Relaxed structures from a DFT study of gaseous CHClBrI; name: bromochloroiodomethane

They can include metastable forms and fragments. An ion may have rearranged or come apart. Learned potentials proposed many of the starting structures.

The neutral form of CHClBrI (1 Br, 1 C, 1 Cl, 1 H and 1 I atoms, singlet), relaxed in ωB97X-D3(BJ):
5
pbc="F F F"
C 0.14 -0.031 -0.028
H 0.931 -0.628 -0.465
Cl 0.691 1.629 0.064
Br -0.21 -0.749 1.716
I -1.552 -0.221 -1.286

The cation of CHClBrI (1 Br, 1 C, 1 Cl, 1 H and 1 I atoms, charge +1, doublet), relaxed in ωB97X-D3(BJ):
5
pbc="F F F"
C 0.258 0.079 -0.036
H 1.147 -0.406 -0.427
Cl 0.46 1.743 0.253
Br -0.443 -0.95 1.442
I -1.422 -0.467 -1.232

The anion of CHClBrI (1 Br, 1 C, 1 Cl, 1 H and 1 I atoms, charge -1, doublet), relaxed in ωB97X-D3(BJ):
5
pbc="F F F"
C -0.221 -0.324 0.533
H -0.163 0.198 -0.425
Cl -0.326 0.602 1.955
Br 0.585 -1.998 0.66
I 0.125 1.522 -2.723
